Relaxed crystal structures

Tl2CoBr4 (P21/m), relaxed in r2SCAN+U+rVV10:
{"group": "P2_1/m", "cell": {"a": 6.924, "b": 7.269, "c": 9.39, "beta": 109.81}, "sites": [["Tl", "2e", 0.1972, 0.25, 0.0361], ["Tl", "2e", 0.2923, 0.25, 0.585], ["Co", "2e", 0.7993, 0.25, 0.216], ["Br", "2e", 0.5698, 0.25, 0.3579], ["Br", "2e", 0.6254, 0.25, 0.9449], ["Br", "4f", -0.0288, 0.4921, 0.7147]]}

Co3Mo2Br12 (P31m), relaxed in r2SCAN+U+rVV10:
{"group": "P31m", "cell": {"a": 6.5, "c": 12.372}, "sites": [["Mo", "2b", "1/3", "2/3", 0], ["Co", "3c", 0.667, 0, 0.5001], ["Br", "3c", 0.3432, 0, 0.877], ["Br", "3c", 0.6586, 0, 0.1225], ["Br", "3c", 0.3326, 0, 0.3841], ["Br", "1a", 0, 0, 0.6169], ["Br", "2b", "1/3", "2/3", 0.6156]]}

Co3Ru2Br12 (P31m), relaxed in r2SCAN+U:
{"group": "P31m", "cell": {"a": 6.511, "c": 12.778}, "sites": [["Ru", "2b", "1/3", "2/3", 0], ["Co", "3c", 0.6669, 0, 0.5019], ["Br", "3c", 0.3686, 0, 0.8892], ["Br", "3c", 0.633, 0, 0.1105], ["Br", "3c", 0.3328, 0, 0.3892], ["Br", "1a", 0, 0, 0.6153], ["Br", "2b", "1/3", "2/3", 0.6142]]}

Co3Ti2Br12 (Cm), relaxed in r2SCAN+U+rVV10:
{"group": "Cm", "cell": {"a": 6.469, "b": 11.335, "c": 12.332, "beta": 90.53}, "sites": [["Co", "2a", 0, 0, 0], ["Co", "4b", 0.0007, 0.3335, 0.0001], ["Ti", "4b", 0.1642, 0.1636, 0.5003], ["Br", "2a", 0.0122, 0, 0.6215], ["Br", "2a", 0.3145, 0, 0.3786], ["Br", "2a", 0.3328, 0, 0.8838], ["Br", "2a", 0.669, 0, 0.1172], ["Br", "4b", 0.1689, 0.1667, 0.1157], ["Br", "4b", 0.3316, 0.3337, 0.8837], ["Br", "4b", 0.3442, 0.3258, 0.379], ["Br", "4b", 0.485, 0.1733, 0.6211]]}

CoIBr (P3m1), relaxed in r2SCAN+U+rVV10:
{"group": "P3m1", "cell": {"a": 3.907, "c": 6.353}, "sites": [["Co", "1a", 0, 0, 0], ["Br", "1b", "1/3", "2/3", 0.2166], ["I", "1c", "2/3", "1/3", 0.7455]]}
